Relaxed structures from a DFT study of an N dangling bond (backed by two Si) near the interface of nitrided SiO2 on Si0.75Ge0.25(110) strained to Si

They can include metastable forms and reference structures, such as a clean host or a free molecule. Learned potentials proposed many of the starting structures, and made any amorphous part.

A periodic cell (Ge48H7N16O136Si262, net moment 1 μB), relaxed in HSE06:
469
Lattice="10.8886 11.5491 0 -10.8886 11.5491 0 -0.7137 -0.4219 31.6983" pbc="T T T"
O -5.676 15.003 0.045
N 2.474 2.948 0.194
Si 1.343 7.934 0.531
Si 1.316 19.283 0.501
Si 2.559 5.903 0.689
Si 2.467 17.159 0.655
Si 1.233 4.032 0.795
Si -2.935 5.516 0.898
Si -4.194 7.495 0.925
Si 6.65 7.506 0.901
Si -8.079 9.464 0.895
Si 2.816 9.656 0.899
Si 6.544 11.346 0.922
Si -8.127 12.97 0.949
Si -3.155 13.315 0.887
Si 7.758 13.322 0.867
Si -3.041 17.034 0.875
Si 7.945 9.448 1.023
Si -9.656 11.239 0.995
Si -4.348 11.321 0.959
Si 1.228 11.422 1.034
Si -2.928 9.457 1.053
Si 2.337 13.477 1.093
Si 1 15.39 1.081
Si -4.488 15.189 1.157
Si 6.515 15.247 1.16
Ge -0.076 7.615 2.606
Ge -0.14 19.107 2.595
Si -1.526 1.766 2.664
Si -0.081 3.648 2.744
Si -1.438 5.601 2.714
Si -1.601 13.326 2.737
Si 3.749 17.245 2.723
Si 3.788 5.755 2.764
Si -1.656 17.203 2.798
Ge -5.593 7.504 2.863
Ge 5.314 7.558 2.886
Si -6.931 9.467 2.907
Si -1.534 9.503 2.915
Si 3.959 9.519 2.906
Si -5.605 11.359 2.939
Si -0.186 11.425 2.919
Si 5.23 11.44 2.875
Si 3.783 13.298 2.942
Si -1.561 21.028 2.896
Si -0.187 22.923 2.873
Si -6.992 13.224 2.954
Si -0.327 15.3 2.957
Ge 5.099 15.289 3.011
Ge -5.793 15.305 3.069
Si 7.994 13.36 4.645
Si 1.187 3.729 4.727
Si -2.812 5.63 4.698
Si 2.504 5.675 4.727
Si 1.142 7.567 4.723
Si -2.952 13.34 4.703
Si 2.49 17.209 4.715
Si 1.109 19.087 4.707
Si -4.235 7.492 4.819
Ge -8.382 9.462 4.798
Ge 2.519 9.501 4.809
Si -9.793 11.386 4.83
Si -4.263 11.408 4.838
Si 6.615 11.469 4.769
Si 1.127 15.302 4.801
Si 6.659 15.293 4.816
Si -2.916 17.22 4.796
Si 6.605 7.552 4.875
Ge -2.89 9.461 4.868
Ge 7.972 9.496 4.853
Si 1.087 11.408 4.873
Ge -8.394 13.299 4.857
Ge 2.46 13.333 4.892
Si -4.268 15.291 4.885
Si 3.898 17.188 6.643
Ge -1.588 1.775 6.668
Ge -0.156 3.737 6.705
Si 3.891 5.647 6.665
Si -1.536 5.673 6.674
Si -5.617 7.544 6.729
Si -0.185 7.581 6.694
Si -6.97 9.468 6.747
Si 5.301 11.412 6.742
Ge -1.607 13.324 6.7
Si 5.31 15.306 6.74
Si -1.567 17.235 6.717
Si -0.206 19.133 6.689
Si 5.233 7.575 6.768
Si -1.553 9.467 6.829
Si 3.914 9.511 6.762
Si -5.6 11.378 6.777
Si -0.23 11.383 6.785
Ge -6.968 13.334 6.827
Ge 3.925 13.361 6.826
Si -5.61 15.297 6.79
Ge -0.191 15.298 6.774
Si -1.562 21.034 6.809
Si -0.214 22.93 6.754
Ge -2.908 5.657 8.64
Ge 2.533 5.652 8.643
Si 1.159 7.601 8.64
Ge 2.536 17.201 8.628
Si 1.149 19.145 8.633
Si 1.171 3.697 8.695
Si -4.306 7.59 8.691
Si 6.572 7.605 8.709
Si -8.328 9.462 8.675
Si -2.918 9.486 8.739
Si 2.555 9.483 8.684
Si 7.97 9.496 8.728
Ge -9.718 11.408 8.7
Si -4.27 11.402 8.716
Ge 1.164 11.423 8.721
Si 6.625 11.417 8.691
Si -2.945 13.334 8.691
Si 7.96 13.34 8.664
Si -4.288 15.255 8.708
Si 1.166 15.253 8.73
Si 6.613 15.257 8.675
Ge -2.932 17.213 8.675
Si -8.355 13.357 8.765
Si 2.535 13.369 8.768
Si -1.568 1.785 10.596
Si -0.171 3.674 10.618
Ge -1.503 5.658 10.634
Si 3.892 5.687 10.602
Si -5.64 7.581 10.628
Si -0.155 7.629 10.611
Si 5.243 7.589 10.645
Si -7.034 9.456 10.64
Si 3.854 9.466 10.644
Si -1.576 13.335 10.617
Si -0.179 15.226 10.646
Ge 5.244 15.279 10.631
Si 3.892 17.235 10.591
Si -0.159 19.175 10.611
Si -1.557 9.503 10.66
Si -11.097 11.417 10.658
Ge -5.659 11.406 10.683
Si -0.213 11.423 10.675
Ge 5.235 11.413 10.664
Si -7.047 13.346 10.705
Si 3.846 13.351 10.701
Ge -5.653 15.276 10.658
Ge -1.512 17.208 10.656
Si -1.558 21.053 10.652
Ge 2.493 5.671 12.53
Si -2.938 13.337 12.538
Si 7.958 13.338 12.519
Ge 2.493 17.218 12.522
Si 1.154 3.684 12.559
Ge -2.935 5.66 12.618
Si -4.327 7.593 12.574
Si 1.129 7.632 12.584
Si 6.559 7.596 12.588
Si -8.353 9.506 12.586
Ge -2.916 9.507 12.64
Si 2.537 9.511 12.59
Ge 7.974 9.507 12.636
Si -9.711 11.415 12.566
Si 1.178 11.419 12.577
Si 6.595 11.452 12.647
Si -4.284 15.236 12.599
Si 1.152 15.233 12.576
Si 6.61 15.237 12.577
Ge -2.942 17.209 12.638
Si 1.127 19.178 12.583
Si -4.299 11.449 12.665
Si -8.359 13.326 12.653
Si 2.533 13.329 12.652
Ge -1.595 1.798 14.489
Si -0.225 3.743 14.451
Ge 3.938 5.653 14.492
Si -5.622 7.644 14.519
Si -0.213 7.596 14.53
Si 5.268 7.644 14.535
Si -6.983 9.554 14.514
Si 3.909 9.556 14.514
Ge -11.054 11.394 14.538
Ge -0.167 11.395 14.548
Ge -1.6 13.346 14.506
Si -5.65 15.211 14.491
Si 5.242 15.214 14.472
Si -0.229 15.29 14.466
Ge 3.938 17.202 14.484
Si -0.213 19.142 14.532
Si -1.54 5.666 14.557
Si -1.571 9.49 14.626
Si 5.3 11.43 14.633
Si -7.019 13.309 14.618
Si 3.875 13.311 14.61
Si -1.542 17.214 14.572
Si -1.568 21.037 14.622
Si -5.595 11.429 14.65
Si 1.117 3.725 16.341
Si 2.504 5.598 16.371
Ge 1.283 7.623 16.398
Si -4.222 7.668 16.41
Si 6.67 7.664 16.428
Si -8.3 9.598 16.448
Si 2.59 9.602 16.446
Si -4.35 15.238 16.409
Si 6.541 15.242 16.39
Si 1.117 15.273 16.35
Si 2.503 17.145 16.364
Ge 1.279 19.169 16.405
Ge -2.975 5.648 16.488
Ge -2.959 13.331 16.532
Ge 7.932 13.335 16.513
Si -8.455 13.365 16.512
Si 2.436 13.365 16.503
Ge -2.974 17.192 16.504
Si -2.816 9.523 16.632
Si 8.079 9.518 16.629
Si -9.774 11.42 16.551
Si 1.116 11.422 16.557
Si -4.311 11.349 16.685
Si 6.588 11.348 16.66
Si 3.925 5.646 18.183
Si -5.674 7.572 18.2
Si 5.216 7.575 18.217
Si 3.923 17.194 18.174
Si -0.159 3.785 18.28
Si -1.442 5.718 18.299
Si -5.676 15.27 18.31
Si -0.152 15.327 18.294
Si 5.215 15.271 18.291
Si -1.443 17.255 18.316
Si -1.541 1.878 18.422
Si -0.006 7.527 18.364
Si 3.799 9.392 18.448
Si 3.753 13.337 18.439
Si -1.536 13.424 18.437
Si -0.008 19.065 18.376
Si -0.244 -0.061 18.52
Si -7.095 9.388 18.455
Si 5.078 11.447 18.544
Si -0.234 11.489 18.533
Si -7.142 13.34 18.458
Si -1.407 9.401 18.594
Si -5.823 11.446 18.579
Si -1.405 20.944 18.596
O 0.944 3.989 19.503
O 0.945 15.524 19.522
O -4.558 15.564 19.52
O 6.335 15.565 19.498
H -2.396 1.936 19.638
O 3.194 5.856 19.642
O -8.158 8.915 19.638
O 2.748 8.917 19.642
O 3.194 17.398 19.636
O -4.933 7.465 19.661
O 5.921 7.493 19.698
H -2.386 13.482 19.657
O -10.17 11.795 19.816
O 0.73 11.788 19.831
O -1.82 5.953 19.91
O -1.819 17.479 19.928
N 0.653 7.119 19.971
O -2.266 9.072 19.966
N 0.648 18.655 19.984
O -2.258 20.608 19.97
O -5.288 11.945 20.111
O 5.636 11.957 20.063
N -7.737 12.982 20.114
N 3.172 12.968 20.099
Si 1.862 8.086 20.741
Si 1.852 19.634 20.745
Si -9.238 12.616 20.841
Si 1.681 12.599 20.847
Si -0.605 6.37 20.94
Si 4.632 12.846 21.031
Si -0.604 17.896 20.958
Si 1.043 3.934 21.126
Si -6.289 12.851 21.067
Si 1.055 15.469 21.144
Si -4.894 15.602 21.113
Si 6.006 15.601 21.092
Si 3.442 5.694 21.235
Si -4.97 7.145 21.238
Si 3.448 17.246 21.229
Si 5.906 7.155 21.272
O -5.937 14.406 21.322
O 4.967 14.402 21.306
O 0.884 2.362 21.477
N -5.696 5.559 21.51
Si -2.356 8.488 21.483
O 0.922 13.894 21.496
N -5.703 17.11 21.527
Si -2.343 20.033 21.491
O 2.506 4.436 21.647
O 1.127 9.25 21.604
O 1.115 20.799 21.609
O -3.464 7.336 21.712
O 2.515 15.99 21.655
O -3.471 18.904 21.728
N -0.222 4.913 21.797
N -0.216 16.439 21.82
O -3.546 3.588 21.894
N 2.824 7.172 21.9
O -1.059 7.604 21.9
O -3.568 15.134 21.929
N 2.832 18.728 21.892
O -1.06 19.132 21.914
O -5.741 8.307 22.067
O 5.136 8.295 22.136
O -8.896 11.682 22.099
O 2.046 11.659 22.097
O -2.629 9.784 22.384
O 8.313 9.792 22.388
O 4.705 12.221 22.512
O -2.681 12.48 22.527
O 8.26 12.491 22.521
O -6.243 12.253 22.562
Si -9.164 10.238 22.726
Si 1.725 10.228 22.734
Si -3.064 2.46 22.982
Si -7.071 8.143 22.971
Si 3.794 8.109 23.017
Si -3.096 13.997 23.009
O -7.784 9.566 23.234
O 3.068 9.523 23.302
Si -2.873 11.053 23.329
Si 8.073 11.065 23.329
Si -0.873 4.546 23.363
Si -0.884 16.063 23.38
O -1.698 3.14 23.554
O -1.714 14.657 23.566
O -1.899 5.691 23.859
O -10.175 10.439 23.934
O 0.664 10.463 23.893
O 6.572 11.086 23.945
Si -5.39 12.343 23.939
Si 5.544 12.342 23.89
O 6.504 13.692 23.927
O -1.921 17.207 23.854
O -4.372 11.076 23.952
O -4.41 13.683 23.967
O 0.49 4.528 24.252
O 0.458 16.04 24.298
O -6.65 7.59 24.436
O 4.206 7.506 24.471
O -1.842 10.897 24.551
O 9.098 10.915 24.555
O -4.141 6.866 24.741
O -4.159 18.363 24.75
Si -0.353 10.653 25.101
O 4.453 12.27 25.092
Si -0.311 22.208 25.13
Si -2.734 6.174 25.166
O -6.462 12.27 25.164
Si -2.727 17.718 25.166
Si -5.562 7.019 25.495
Si 5.318 6.955 25.522
Si 0.913 5.221 25.64
O 0.771 6.851 25.636
O 0.787 18.402 25.605
Si 0.923 16.769 25.654
O -1.846 18.888 25.841
O -6.078 5.569 25.93
O -1.857 7.306 25.907
O 0.067 0.438 25.98
H -3.016 5.034 26.046
O 4.838 5.494 25.99
O -0.235 9.33 26.027
O 0.031 11.976 25.954
O 2.373 4.689 26.079
O 2.393 16.22 26.055
H -2.966 16.605 26.092
O -0.216 20.885 26.063
Si -0.379 19.301 26.346
Si -0.391 7.759 26.367
O 4.928 10.139 26.508
Si 4.162 11.539 26.506
O -5.847 10.226 26.594
Si -6.776 11.52 26.572
O -0.248 4.741 26.657
O -0.222 16.363 26.724
Si 3.825 16.266 26.845
Si 3.775 4.739 26.911
O -5.367 7.801 26.908
O 5.538 7.769 26.919
O -8.283 10.999 26.93
O 2.621 11.194 26.918
O 4.656 14.886 27.064
O -6.443 14.875 27.303
Si -0.464 12.396 27.432
Si -0.397 0.82 27.481
Si 5.605 9.216 27.633
O -1.937 11.729 27.584
O 8.993 11.747 27.623
Si -5.255 9.209 27.683
O 4.798 12.408 27.701
O -0.529 13.977 27.659
O -0.34 2.398 27.771
O 7.122 9.741 27.844
O -6.345 12.426 27.823
O -3.716 9.65 27.911
O -0.311 19.024 27.939
O -0.291 7.54 27.969
Si -0.204 3.978 28.059
Si -0.188 15.494 28.066
O 3.523 5.472 28.328
Si 1.899 10.856 28.342
Si 4.885 13.884 28.318
O 3.559 16.885 28.321
Si -8.986 10.698 28.38
O -10.266 11.661 28.52
O 0.62 11.82 28.498
O -9.404 9.154 28.621
O 1.44 9.329 28.579
Si -2.711 10.716 28.574
Si 8.205 10.694 28.564
Si -6.327 13.847 28.551
O 1.285 15.644 28.691
O 1.181 4.371 28.789
O -1.425 4.549 28.951
O -6.069 9.218 29.108
O 4.796 9.261 29.067
O -1.232 16.117 29.129
Si 0.668 8.026 29.17
O 6.247 13.885 29.196
Si 0.664 19.408 29.162
O -1.575 21.278 29.23
O -1.547 9.857 29.283
O 3.672 14.247 29.303
Si 2.3 16.735 29.334
Si 2.289 5.41 29.367
O -4.978 13.853 29.441
O 1.689 18.208 29.447
O 1.778 6.916 29.468
O 2.98 11.125 29.533
O -7.585 14.141 29.539
O -7.941 11.013 29.58
O -3.542 11.619 29.621
O 7.458 11.575 29.69
O -2.485 14.043 29.879
O -2.25 2.406 30.071
Si 4.001 10.069 30.246
Si -3.748 13.11 30.216
Si 7.279 13.101 30.201
Si -6.902 9.993 30.292
Si -1.854 3.938 30.377
Si -1.826 15.397 30.444
N -0.11 8.148 30.716
H 2.687 12.535 30.749
N -0.127 19.559 30.699
Si -1.232 9.442 30.801
Si 3.436 14.649 30.849
Si -1.23 20.879 30.751
N 2.707 4.908 30.941
N 2.631 16.182 30.922
Si -7.807 14.777 31.021
O -2.977 4.844 31.093
O -5.916 10.849 31.24
O 5 10.921 31.182
O -2.847 16.394 31.201
O -0.581 3.86 31.335
O -7.764 9.02 31.274
O 3.109 9.165 31.26
H -5.774 7.105 31.413
H 5.011 7.158 31.434
N 2.611 13.295 31.417
O -0.654 14.925 31.432
O -2.612 8.986 31.473
O -0.598 10.747 31.528
O 4.873 14.899 31.517
O -2.613 20.487 31.458
O -0.556 22.184 31.451

A periodic cell (Ge48H7N16O136Si262, charge -1), relaxed in HSE06:
469
Lattice="10.8886 11.5491 0 -10.8886 11.5491 0 -0.7137 -0.4219 31.6983" pbc="T T T"
N -7.08 13.811 0.102
Si 1.358 7.762 0.524
Si 1.363 19.339 0.529
Si 2.52 5.625 0.681
Si 2.512 17.197 0.688
Si -2.919 5.52 0.933
Si -4.181 7.505 0.921
Si 6.727 7.5 0.932
Si 2.814 9.534 0.896
Si -8.068 9.562 0.881
Si 6.554 11.338 0.944
Si -9.582 11.411 0.948
Si -4.359 11.351 0.936
Si -3.173 13.341 0.86
Si 7.755 13.323 0.875
Si 1.254 11.35 1.006
Si -8.402 13.473 1.02
Si -2.878 17.082 0.971
Si 1.094 3.816 1.072
Si -2.923 9.475 1.051
Si 7.985 9.466 1.055
Si 2.355 13.435 1.088
Si -4.372 15.304 1.093
Si 1.073 15.398 1.106
Si 6.521 15.255 1.156
Ge -0.086 7.61 2.62
Ge -0.069 19.176 2.631
Si -1.564 1.784 2.716
Si 3.775 5.717 2.739
Si -1.596 13.34 2.701
Si 3.781 17.274 2.745
Si -1.549 5.687 2.829
Si -0.269 3.747 2.933
Ge -5.58 7.542 2.869
Ge 5.312 7.528 2.869
Si -6.928 9.504 2.898
Si -1.53 9.516 2.914
Si 3.967 9.494 2.904
Si -5.684 11.445 2.884
Si -0.179 11.434 2.889
Si 5.229 11.426 2.888
Si 10.769 11.453 2.859
Si 3.797 13.293 2.944
Ge -5.81 15.272 2.946
Si -1.536 17.265 2.863
Si -1.498 21.096 2.909
Si -7.143 13.286 2.981
Si -0.294 15.304 2.956
Ge 5.104 15.297 3.011
Si 2.502 5.674 4.721
Si 1.137 7.565 4.728
Si -2.949 13.367 4.672
Si 7.956 13.359 4.677
Si 2.501 17.227 4.724
Si 1.148 19.128 4.738
Si 1.151 3.753 4.803
Si -2.892 5.685 4.779
Ge -8.363 9.508 4.809
Ge 2.517 9.498 4.804
Ge 7.989 9.513 4.844
Si -4.306 11.466 4.783
Si 6.597 11.462 4.794
Si -4.28 15.31 4.792
Si 1.149 15.307 4.803
Si 6.636 15.305 4.838
Si -2.902 17.23 4.79
Si -4.277 7.554 4.856
Si 6.618 7.561 4.855
Ge -2.919 9.513 4.853
Si -9.794 11.419 4.857
Si 1.09 11.413 4.851
Ge -8.412 13.333 4.947
Ge 2.472 13.335 4.893
Ge -1.602 1.789 6.685
Si -1.562 5.7 6.714
Si 3.894 5.66 6.653
Si -0.203 7.602 6.692
Ge -1.611 13.339 6.677
Si -5.593 15.319 6.741
Si -1.564 17.247 6.716
Si 3.894 17.209 6.657
Si -0.203 19.149 6.695
Ge -0.185 3.765 6.763
Si -5.649 7.585 6.757
Si 5.242 7.586 6.754
Si -6.979 9.516 6.767
Si -1.57 9.496 6.814
Si 3.905 9.511 6.764
Si -5.599 11.417 6.764
Si -0.23 11.399 6.766
Si 5.288 11.411 6.762
Si 10.661 11.395 6.767
Ge 3.92 13.365 6.837
Ge -0.188 15.309 6.766
Si 5.293 15.317 6.758
Si -1.569 21.045 6.817
Ge -6.964 13.371 6.873
Ge 2.53 5.668 8.634
Si 1.145 7.614 8.638
Ge 2.527 17.216 8.636
Si 1.145 19.164 8.64
Si 1.161 3.718 8.729
Ge -2.929 5.679 8.671
Si -4.319 7.616 8.705
Si 6.568 7.614 8.705
Si -8.341 9.49 8.685
Si -2.922 9.506 8.736
Si 2.545 9.49 8.685
Si 7.965 9.504 8.735
Ge -9.73 11.434 8.711
Si -4.269 11.424 8.704
Ge 1.156 11.432 8.71
Si 6.618 11.423 8.704
Si -2.94 13.352 8.676
Si 7.949 13.35 8.679
Si -4.285 15.272 8.676
Si 1.161 15.264 8.729
Si 6.604 15.27 8.688
Ge -2.927 17.227 8.674
Si -8.361 13.38 8.795
Si 2.527 13.378 8.772
Si -1.577 1.798 10.609
Si -0.182 3.689 10.644
Si 3.886 5.698 10.595
Si -5.651 7.598 10.639
Si -0.162 7.638 10.615
Si 5.237 7.597 10.639
Si -7.042 9.474 10.645
Si 3.846 9.474 10.643
Si -1.579 13.348 10.608
Si -0.182 15.237 10.644
Ge -5.653 15.289 10.634
Ge 5.234 15.289 10.64
Si 3.886 17.248 10.596
Si -0.162 19.188 10.616
Si -0.216 -0.116 10.668
Ge -1.515 5.671 10.654
Si -1.562 9.515 10.657
Ge -5.661 11.421 10.673
Si -0.218 11.433 10.668
Ge 5.227 11.42 10.672
Si -7.05 13.361 10.721
Si 3.838 13.36 10.705
Ge -1.514 17.22 10.656
Si -1.562 21.065 10.656
Ge 2.489 5.678 12.526
Si -2.942 13.347 12.529
Si 7.948 13.346 12.529
Ge 2.489 17.227 12.526
Si 1.148 3.693 12.575
Ge -2.946 5.669 12.633
Si -4.335 7.604 12.581
Si 1.124 7.638 12.585
Si 6.554 7.604 12.581
Si -8.358 9.518 12.59
Ge -2.921 9.515 12.638
Si 2.53 9.518 12.59
Ge 7.968 9.515 12.637
Si -9.716 11.427 12.573
Si 1.172 11.426 12.571
Si -4.289 15.245 12.583
Si 1.149 15.242 12.574
Si 6.601 15.245 12.586
Ge -2.946 17.218 12.634
Si 1.124 19.188 12.586
Si -4.302 11.459 12.655
Si 6.587 11.459 12.654
Si -8.362 13.336 12.665
Si 2.527 13.336 12.655
Ge -1.603 1.803 14.498
Si -0.234 3.748 14.462
Ge 3.932 5.658 14.488
Si -5.627 7.65 14.524
Si -0.218 7.599 14.532
Si 5.262 7.649 14.526
Si -6.986 9.561 14.515
Si 3.902 9.561 14.514
Ge -11.06 11.399 14.543
Ge -0.172 11.4 14.542
Ge -1.604 13.352 14.497
Si -5.653 15.218 14.48
Si 5.236 15.218 14.48
Si -0.233 15.297 14.462
Ge 3.933 17.207 14.487
Si -0.218 19.148 14.532
Si -1.547 5.672 14.568
Si -1.574 9.494 14.623
Si -5.596 11.435 14.64
Si 5.293 11.434 14.639
Si -7.021 13.315 14.622
Si 3.868 13.314 14.614
Si -1.547 17.22 14.569
Si -1.575 21.043 14.622
Si 1.11 3.727 16.347
Si 1.111 15.276 16.346
Si 2.498 5.598 16.368
Ge 1.276 7.623 16.402
Si -4.223 7.669 16.412
Si 6.665 7.668 16.415
Si -8.302 9.601 16.448
Si 2.586 9.601 16.448
Si -4.356 15.243 16.399
Si 6.535 15.243 16.398
Si 2.499 17.147 16.366
Ge 1.277 19.172 16.401
Ge -2.98 5.648 16.498
Ge -2.962 13.337 16.522
Ge 7.927 13.336 16.522
Si -8.463 13.367 16.51
Si 2.428 13.366 16.504
Ge -2.98 17.196 16.499
Si -2.815 9.522 16.63
Si 8.073 9.522 16.628
Si -9.779 11.421 16.554
Si 1.11 11.421 16.553
Si -4.308 11.351 16.668
Si 6.581 11.351 16.667
Si 3.919 5.643 18.177
Si -5.673 7.568 18.201
Si 5.214 7.569 18.203
Si 3.921 17.192 18.175
Si -0.16 3.782 18.287
Si -1.448 5.711 18.308
Si -5.683 15.266 18.3
Si -0.158 15.33 18.287
Si 5.208 15.267 18.298
Si -1.447 17.258 18.308
Si -1.543 1.875 18.43
Si -0.01 7.518 18.37
Si -7.091 9.386 18.449
Si 3.796 9.387 18.45
Si -7.148 13.334 18.446
Si 3.743 13.335 18.441
Si -1.543 13.425 18.429
Si -0.009 19.066 18.369
Si -0.246 -0.063 18.525
Si -0.245 11.487 18.524
Si -1.41 9.395 18.594
Si -5.82 11.447 18.552
Si 5.069 11.446 18.551
Si -1.409 20.942 18.591
O 0.941 3.985 19.511
O 0.942 15.531 19.513
O -4.564 15.554 19.511
O 6.327 15.555 19.509
H -2.394 1.932 19.649
O 3.193 5.854 19.639
O -8.15 8.909 19.634
O 2.738 8.911 19.637
H -2.393 13.484 19.649
O 3.195 17.402 19.637
O -4.933 7.458 19.662
O 5.946 7.462 19.668
O -10.172 11.788 19.823
O 0.717 11.79 19.822
O -1.823 5.938 19.921
O -1.82 17.482 19.921
N 0.649 7.106 19.977
O -2.264 9.059 19.968
N 0.649 18.653 19.976
O -2.267 20.599 19.96
O -5.268 11.957 20.073
O 5.62 11.958 20.072
N -7.733 12.962 20.104
N 3.157 12.966 20.099
Si 1.856 8.08 20.74
Si 1.856 19.63 20.737
Si -9.231 12.604 20.843
Si 1.661 12.605 20.841
Si -0.606 6.352 20.951
Si -6.276 12.84 21.041
Si 4.613 12.844 21.037
Si -0.605 17.899 20.951
Si 1.045 3.927 21.134
Si 1.048 15.475 21.135
Si -4.897 15.59 21.104
Si 5.993 15.592 21.102
Si 3.442 5.694 21.232
Si -4.972 7.143 21.24
Si 5.913 7.141 21.245
Si 3.445 17.245 21.231
O -5.944 14.398 21.314
O 4.945 14.401 21.312
O 0.898 2.353 21.48
N -5.7 5.556 21.514
Si -2.349 8.479 21.486
O 0.903 13.901 21.484
N -5.703 17.103 21.516
Si -2.352 20.023 21.48
O 2.508 4.437 21.649
O 1.118 9.248 21.596
O 2.51 15.988 21.649
O 1.117 20.798 21.591
O -3.468 7.338 21.718
O -3.469 18.882 21.716
N -0.223 4.896 21.809
N -0.22 16.444 21.812
O -3.567 3.567 21.909
N 2.828 7.174 21.895
O -1.059 7.588 21.907
O -3.568 15.117 21.912
N 2.828 18.725 21.893
O -1.06 19.136 21.905
O -5.748 8.307 22.063
O 5.141 8.301 22.076
O -8.892 11.674 22.105
O 2.009 11.67 22.097
O -2.598 9.78 22.385
O 8.283 9.78 22.37
O -6.211 12.213 22.519
O 4.676 12.218 22.517
O -2.65 12.471 22.534
O 8.241 12.47 22.533
Si -9.173 10.228 22.723
Si 1.72 10.229 22.723
Si -3.086 2.438 22.996
Si -7.074 8.139 22.974
Si 3.813 8.133 22.982
Si -3.09 13.987 22.999
O -7.796 9.555 23.24
O 3.091 9.55 23.249
Si -2.841 11.044 23.337
Si 8.047 11.039 23.329
Si -0.882 4.518 23.374
Si -0.881 16.064 23.375
O -1.717 3.116 23.558
O -1.718 14.664 23.56
O -1.908 5.667 23.857
O -10.209 10.409 23.91
O 0.683 10.429 23.907
O -4.345 11.06 23.944
O 6.542 11.058 23.936
Si -5.378 12.314 23.906
Si 5.515 12.315 23.899
O -4.411 13.663 23.941
O 6.48 13.663 23.94
O -1.906 17.215 23.858
O 0.469 4.482 24.275
O 0.47 16.024 24.278
O -6.642 7.587 24.434
O 4.241 7.576 24.442
O -1.815 10.879 24.562
O 9.067 10.86 24.554
O -4.139 6.843 24.733
O -4.143 18.383 24.739
Si -0.328 10.625 25.12
O -6.477 12.22 25.096
O 4.422 12.219 25.098
Si -0.335 22.161 25.119
Si -2.729 6.163 25.167
Si -2.734 17.699 25.169
Si -5.557 7.003 25.493
Si 5.326 6.985 25.499
O 0.783 6.816 25.619
O 0.778 18.354 25.629
Si 0.92 5.182 25.654
Si 0.918 16.722 25.659
O 4.797 5.54 25.92
O -6.093 5.557 25.913
O -1.843 7.302 25.886
O -1.85 18.831 25.9
O 0.045 0.393 25.956
O -0.207 9.301 26.045
O 0.064 11.95 25.966
O -0.223 20.837 26.047
O 2.386 4.637 26.052
H -3.004 5.033 26.062
O 2.39 16.183 26.062
H -3.01 16.56 26.052
Si -0.37 7.723 26.367
Si -0.378 19.261 26.374
O 5.017 10.15 26.539
O -5.883 10.159 26.535
Si -6.769 11.486 26.518
Si 4.149 11.486 26.519
O -0.237 4.743 26.696
O -0.237 16.27 26.699
Si 3.822 16.261 26.849
Si 3.812 4.7 26.854
O -5.336 7.769 26.909
O 5.544 7.757 26.916
O -8.285 11.019 26.903
O 2.634 11.031 26.924
O -6.264 14.867 27.078
O 4.66 14.886 27.07
Si -0.425 0.788 27.453
Si -0.415 12.331 27.463
O -1.894 11.679 27.602
O 8.979 11.688 27.602
O -0.451 2.369 27.699
Si -5.26 9.197 27.659
Si 5.638 9.183 27.661
O -6.253 12.406 27.718
O 4.696 12.409 27.71
O -0.433 13.908 27.735
O -3.732 9.674 27.89
O 7.163 9.658 27.892
O -0.277 7.472 27.959
O -0.282 19.005 27.966
Si -0.18 3.913 28.066
Si -0.173 15.459 28.078
O 3.548 5.357 28.309
Si 4.842 13.876 28.324
O 3.564 16.902 28.315
Si -8.976 10.726 28.362
Si 1.921 10.709 28.361
Si -6.1 13.867 28.351
O -10.262 11.687 28.495
O 0.641 11.673 28.504
O -9.41 9.185 28.612
O 1.511 9.17 28.622
Si -2.668 10.658 28.588
Si 8.218 10.657 28.585
O 1.267 4.142 28.711
O 1.287 15.699 28.7
O -1.284 4.529 29.074
O -6.079 9.211 29.076
O 4.819 9.215 29.086
O -1.247 16.085 29.106
Si 0.696 7.868 29.184
O -4.713 13.793 29.177
O 6.194 13.833 29.205
Si 0.688 19.434 29.183
O -1.533 9.728 29.257
O -7.264 14.313 29.347
O 3.64 14.282 29.303
O -1.533 21.283 29.255
Si 2.32 5.189 29.366
Si 2.316 16.768 29.35
O 1.726 6.681 29.475
O -7.911 11.038 29.534
O 1.737 18.254 29.474
O 2.982 11.039 29.555
O -3.409 11.557 29.698
O 7.448 11.55 29.687
O -2.298 2.401 30.003
O -2.335 13.985 30.004
Si -3.651 13.083 30.19
Si 7.259 13.077 30.196
Si -6.883 10.021 30.26
Si 4.013 9.998 30.275
Si -1.759 3.849 30.457
Si -1.743 15.399 30.482
N -0.095 8.032 30.721
H 2.71 12.536 30.737
N -0.097 19.585 30.723
Si -1.199 9.35 30.785
Si -1.193 20.911 30.785
N 2.66 4.658 30.948
Si -7.334 14.683 30.938
Si 3.43 14.663 30.858
N 2.643 16.205 30.937
O -2.81 4.816 31.213
O -5.849 10.833 31.183
O 4.995 10.867 31.212
O -7.749 9.075 31.265
O 3.131 9.068 31.272
O -2.731 16.401 31.268
O -0.516 3.525 31.4
H -5.785 7.121 31.426
H 5.138 7.121 31.427
N 2.626 13.288 31.413
O -0.495 15.004 31.405
O -5.827 15.176 31.364
O -2.584 8.959 31.489
O -0.54 10.667 31.474
O 4.874 14.906 31.515
O -2.582 20.515 31.481
O -0.536 22.228 31.463
